Relaxed structures: FrCsPb2F6

Biaxial strain was applied to FrCsPb2F6 in the (111) plane. Positive strain is tensile. The atoms and the rest of the lattice relaxed, so that the only stress is the imposed one.

FrCsPb2F6 (Fm-3m), relaxed in HSE06:
{"group": "Fm-3m", "cell": {"a": 9.755}, "sites": [["Cs", "4a", 0, 0, 0], ["F", "24d", 0, 0.25, 0.25], ["Fr", "4b", 0, 0, 0.5], ["Pb", "8c", 0.25, 0.25, 0.25]]}

FrCsPb2F6 (Fm-3m), relaxed in B3LYP:
{"group": "Fm-3m", "cell": {"a": 9.849}, "sites": [["Cs", "4a", 0, 0, 0], ["F", "24d", 0, 0.25, 0.25], ["Fr", "4b", 0, 0, 0.5], ["Pb", "8c", 0.25, 0.25, 0.25]]}

FrCsPb2F6 (Fm-3m), -0.8% biaxial strain in the (111) plane, relaxed in HSE06:
{"group": "R-3m", "cell": {"a": 6.842, "c": 17.059}, "sites": [["Cs", "3a", 0, 0, 0], ["F", "9d", 0, 0.5, 0.5], ["F", "9e", 0, 0.5, 0], ["Fr", "3b", 0, 0, 0.5], ["Pb", "6c", 0, 0, 0.25]]}

FrCsPb2F6 (Fm-3m), -0.8% biaxial strain in the (111) plane, relaxed in PBEsol:
{"group": "R-3m", "cell": {"a": 6.767, "c": 16.882}, "sites": [["Cs", "3a", 0, 0, 0], ["F", "9d", 0, 0.5, 0.5], ["F", "9e", 0, 0.5, 0], ["Fr", "3b", 0, 0, 0.5], ["Pb", "6c", 0, 0, 0.25]]}

FrCsPb2F6 (Fm-3m), -0.8% biaxial strain in the (111) plane, relaxed in r2SCAN:
{"group": "R-3m", "cell": {"a": 6.796, "c": 16.952}, "sites": [["Cs", "3a", 0, 0, 0], ["F", "9d", 0, 0.5, 0.5], ["F", "9e", 0, 0.5, 0], ["Fr", "3b", 0, 0, 0.5], ["Pb", "6c", 0, 0, 0.25]]}

FrCsPb2F6 (Fm-3m), -0.8% biaxial strain in the (111) plane, relaxed in B3LYP:
{"group": "R-3m", "cell": {"a": 6.908, "c": 17.219}, "sites": [["Cs", "3a", 0, 0, 0], ["F", "9d", 0, 0.5, 0.5], ["F", "9e", 0, 0.5, 0], ["Fr", "3b", 0, 0, 0.5], ["Pb", "6c", 0, 0, 0.25]]}

FrCsPb2F6 (Fm-3m), -1.6% biaxial strain in the (111) plane, relaxed in HSE06:
{"group": "R-3m", "cell": {"a": 6.787, "c": 17.227}, "sites": [["Cs", "3a", 0, 0, 0], ["F", "9d", 0, 0.5, 0.5], ["F", "9e", 0, 0.5, 0], ["Fr", "3b", 0, 0, 0.5], ["Pb", "6c", 0, 0, 0.25]]}

FrCsPb2F6 (Fm-3m), -1.6% biaxial strain in the (111) plane, relaxed in PBEsol:
{"group": "R-3m", "cell": {"a": 6.712, "c": 17.065}, "sites": [["Cs", "3a", 0, 0, 0], ["F", "9d", 0, 0.5, 0.5], ["F", "9e", 0, 0.5, 0], ["Fr", "3b", 0, 0, 0.5], ["Pb", "6c", 0, 0, 0.2501]]}

FrCsPb2F6 (Fm-3m), -1.6% biaxial strain in the (111) plane, relaxed in r2SCAN:
{"group": "R-3m", "cell": {"a": 6.741, "c": 17.129}, "sites": [["Cs", "3a", 0, 0, 0], ["F", "9d", 0, 0.5, 0.5], ["F", "9e", 0, 0.5, 0], ["Fr", "3b", 0, 0, 0.5], ["Pb", "6c", 0, 0, 0.25]]}

FrCsPb2F6 (Fm-3m), -1.6% biaxial strain in the (111) plane, relaxed in B3LYP:
{"group": "R-3m", "cell": {"a": 6.853, "c": 17.383}, "sites": [["Cs", "3a", 0, 0, 0], ["F", "9d", 0, 0.5, 0.5], ["F", "9e", 0, 0.5, 0], ["Fr", "3b", 0, 0, 0.5], ["Pb", "6c", 0, 0, 0.25]]}

FrCsPb2F6 (Fm-3m), -2.4% biaxial strain in the (111) plane, relaxed in HSE06:
{"group": "R-3m", "cell": {"a": 6.732, "c": 17.4}, "sites": [["Cs", "3a", 0, 0, 0], ["F", "9d", 0, 0.5, 0.5], ["F", "9e", 0, 0.5, 0], ["Fr", "3b", 0, 0, 0.5], ["Pb", "6c", 0, 0, 0.25]]}

FrCsPb2F6 (Fm-3m), -2.4% biaxial strain in the (111) plane, relaxed in PBEsol:
{"group": "R-3m", "cell": {"a": 6.657, "c": 17.25}, "sites": [["Cs", "3a", 0, 0, 0], ["F", "9d", 0, 0.5, 0.5], ["F", "9e", 0, 0.5, 0], ["Fr", "3b", 0, 0, 0.5], ["Pb", "6c", 0, 0, 0.2502]]}

FrCsPb2F6 (Fm-3m), -2.4% biaxial strain in the (111) plane, relaxed in r2SCAN:
{"group": "R-3m", "cell": {"a": 6.686, "c": 17.311}, "sites": [["Cs", "3a", 0, 0, 0], ["F", "9d", 0, 0.5, 0.5], ["F", "9e", 0, 0.5, 0], ["Fr", "3b", 0, 0, 0.5], ["Pb", "6c", 0, 0, 0.25]]}

FrCsPb2F6 (Fm-3m), -2.4% biaxial strain in the (111) plane, relaxed in B3LYP:
{"group": "R-3m", "cell": {"a": 6.797, "c": 17.553}, "sites": [["Cs", "3a", 0, 0, 0], ["F", "9d", 0, 0.5, 0.5], ["F", "9e", 0, 0.5, 0], ["Fr", "3b", 0, 0, 0.5], ["Pb", "6c", 0, 0, 0.25]]}

FrCsPb2F6 (Fm-3m), -2.4% biaxial strain in the (111) plane, other dimensions held, relaxed in HSE06:
{"group": "R-3m", "cell": {"a": 6.732, "c": 16.896}, "sites": [["Cs", "3a", 0, 0, 0], ["F", "9d", 0, 0.5, 0.5], ["F", "9e", 0, 0.5, 0], ["Fr", "3b", 0, 0, 0.5], ["Pb", "6c", 0, 0, 0.25]]}

FrCsPb2F6 (Fm-3m), -2.4% biaxial strain in the (111) plane, other dimensions held, relaxed in PBEsol:
{"group": "R-3m", "cell": {"a": 6.657, "c": 16.708}, "sites": [["Cs", "3a", 0, 0, 0], ["F", "9d", 0, 0.5, 0.5], ["F", "9e", 0, 0.5, 0], ["Fr", "3b", 0, 0, 0.5], ["Pb", "6c", 0, 0, 0.25]]}

FrCsPb2F6 (Fm-3m), -2.4% biaxial strain in the (111) plane, other dimensions held, relaxed in r2SCAN:
{"group": "R-3m", "cell": {"a": 6.686, "c": 16.78}, "sites": [["Cs", "3a", 0, 0, 0], ["F", "9d", 0, 0.5, 0.5], ["F", "9e", 0, 0.5, 0], ["Fr", "3b", 0, 0, 0.5], ["Pb", "6c", 0, 0, 0.25]]}

FrCsPb2F6 (Fm-3m), -2.4% biaxial strain in the (111) plane, other dimensions held, relaxed in B3LYP:
{"group": "R-3m", "cell": {"a": 6.797, "c": 17.059}, "sites": [["Cs", "3a", 0, 0, 0], ["F", "9d", 0, 0.5, 0.5], ["F", "9e", 0, 0.5, 0], ["Fr", "3b", 0, 0, 0.5], ["Pb", "6c", 0, 0, 0.25]]}
